Relaxed surfaces of InAl3P4 (P63mc)

Miller indices refer to the conventional cell with roughly a = 7.9 Å, c = 6.5 Å. A slab's termination, or an adsorbate's site, needn't be the most stable one. Unless it was free, the lattice is the bulk crystal's, which may come from another functional.

A (10-10) slab (12 Al, 4 In and 16 P atoms), relaxed in r2SCAN:
32
Lattice="6.4743 0 0 0 7.873 0 0 0 25.7036" pbc="T T F"
P 0.81 0 7.01
P 0.553 3.936 7.039
In 2.913 3.936 7.603
Al 2.936 0 7.763
Al 0.115 1.919 8.22
Al 0.115 5.954 8.22
P 4.16 1.892 8.364
P 4.16 5.981 8.364
P 0.906 1.869 10.493
P 0.906 6.004 10.493
Al 3.285 1.948 10.605
Al 3.285 5.925 10.605
P 4.157 0 11.631
Al 0.069 0 11.67
In 0.058 3.936 11.678
P 3.97 3.936 11.734
P 0.733 0 13.97
In 3.295 0 14.026
Al 3.306 3.936 14.034
P 0.92 3.936 14.073
Al 0.048 1.988 15.098
Al 0.048 5.885 15.098
P 4.143 2.068 15.21
P 4.143 5.805 15.21
P 0.923 2.045 17.34
P 0.923 5.828 17.34
Al 3.352 2.018 17.484
Al 3.352 5.855 17.484
Al 6.173 3.936 17.941
In 6.15 0 18.101
P 3.79 0 18.664
P 4.047 3.936 18.694

A (10-10) slab (12 Al, 4 In and 16 P atoms), relaxed in r2SCAN:
32
Lattice="6.4743 0 0 0 7.873 0 0 0 25.8045" pbc="T T F"
P 0.801 2.079 6.984
P 0.801 5.794 6.984
Al 2.926 1.998 7.72
Al 2.926 5.875 7.72
In 0.11 0 8.241
P 4.161 3.936 8.187
Al 0.129 3.936 8.251
P 3.978 0 8.407
P 0.707 3.936 10.605
In 3.265 3.936 10.642
P 0.897 0 10.703
Al 3.274 0 10.717
Al 0.064 1.947 11.758
P 4.154 1.889 11.829
Al 0.064 5.926 11.758
P 4.154 5.984 11.829
P 0.917 1.889 13.976
Al 3.301 1.947 14.046
Al 3.301 5.926 14.046
P 0.917 5.984 13.976
Al 0.036 0 15.088
P 4.134 0 15.101
In 0.028 3.936 15.163
P 3.944 3.936 15.2
P 0.74 0 17.397
In 3.348 0 17.564
P 0.924 3.936 17.617
Al 3.367 3.936 17.553
Al 6.163 1.998 18.085
Al 6.163 5.875 18.085
P 4.039 2.079 18.821
P 4.039 5.794 18.821

A (11-20) slab (18 Al, 6 In and 24 P atoms), relaxed in r2SCAN with the first 16 atoms held:
48
Lattice="6.4743 0 0 0 13.6364 0 0 0 24.2685" pbc="T T F"
P 0.862 1.086 11.106
P 4.099 12.55 11.106
Al 3.241 1.122 11.169
Al 0.004 5.696 11.218
Al 3.241 7.94 11.218
Al 0.004 12.514 11.169
P 4.099 5.732 11.281
P 0.862 7.904 11.281
P 3.905 2.273 13.162
In 6.458 2.273 13.162
P 0.862 4.646 13.162
Al 3.241 4.574 13.162
P 4.099 8.99 13.162
Al 0.004 9.062 13.162
P 0.668 11.364 13.162
In 3.221 11.364 13.162
P 4.081 5.697 6.996
P 0.844 7.939 6.996
P 0.819 1.23 7.161
P 4.056 12.406 7.161
Al 6.251 6.027 7.671
Al 3.014 7.609 7.671
Al 2.99 0.719 7.756
Al 6.228 12.917 7.756
In 3.258 4.585 9.134
In 0.021 9.051 9.134
Al 0.036 2.22 9.157
P 4.102 2.177 9.215
P 0.685 4.531 9.245
P 3.922 9.105 9.245
Al 3.273 11.417 9.157
P 0.865 11.459 9.215
Al 0.01 5.671 15.145
P 4.092 5.74 15.057
P 0.855 7.896 15.057
Al 3.247 7.966 15.145
Al 3.267 1.15 15.214
Al 0.03 12.486 15.214
P 0.866 1.078 15.252
P 4.104 12.559 15.252
Al 6.201 2.586 16.634
Al 2.964 11.05 16.634
In 2.974 4.213 16.726
In 6.211 9.424 16.726
P 4.058 2.045 17.244
P 0.579 4.649 17.197
P 3.816 8.987 17.197
P 0.821 11.591 17.244

A (21-30) slab (24 Al, 8 In and 32 P atoms), relaxed in r2SCAN:
64
Lattice="6.4743 0 0 0 20.8299 0 0 0 23.8272" pbc="T T F"
P 0.872 3.913 6.993
P 0.864 14.224 7.09
P 3.88 1.381 7.545
P 4.112 11.804 7.554
Al 3.002 3.502 7.711
Al 3.019 13.812 7.78
In 6.275 1.897 7.939
Al 6.283 12.425 8.047
P 0.845 7.414 8.17
P 0.596 17.898 8.327
P 4.187 5.262 8.736
Al 0.149 5.263 8.793
Al 0.128 15.641 8.848
Al 2.977 7.25 8.901
P 4.176 15.498 8.938
In 2.967 17.697 8.876
Al 3.298 0.751 9.741
P 0.913 11.241 9.739
Al 3.318 11.192 9.691
P 0.909 0.667 9.849
In 0.07 8.847 10.082
P 3.973 8.932 10.194
Al 0.071 19.276 10.16
P 4.157 19.413 10.257
P 0.733 4.455 11.016
P 0.924 14.796 10.97
In 3.307 4.46 11.07
Al 3.32 14.84 11.094
P 4.149 12.637 11.414
P 4.151 2.11 11.504
Al 0.067 2.181 11.483
Al 0.065 12.631 11.463
Al 3.304 18.649 12.344
P 0.914 18.72 12.323
P 0.912 8.193 12.413
Al 3.302 8.198 12.364
Al 0.083 5.99 12.734
In 0.07 16.37 12.757
P 3.97 16.375 12.811
P 4.161 6.034 12.857
P 0.92 1.417 13.57
P 0.736 11.898 13.634
Al 3.308 1.553 13.667
In 3.308 11.983 13.745
P 4.146 20.163 13.979
Al 0.081 9.638 14.136
P 4.15 9.589 14.089
Al 0.061 20.079 14.087
P 0.939 5.331 14.889
Al 6.214 13.58 14.926
In 6.204 3.133 14.952
Al 3.365 5.189 14.979
Al 3.386 15.567 15.034
P 0.95 15.568 15.092
P 3.834 2.932 15.5
P 4.082 13.416 15.657
Al 3.046 8.405 15.78
In 3.038 18.933 15.888
Al 6.256 7.018 16.048
Al 6.24 17.328 16.116
P 0.875 9.026 16.274
P 0.642 19.449 16.282
P 4.101 6.606 16.737
P 4.109 16.917 16.834
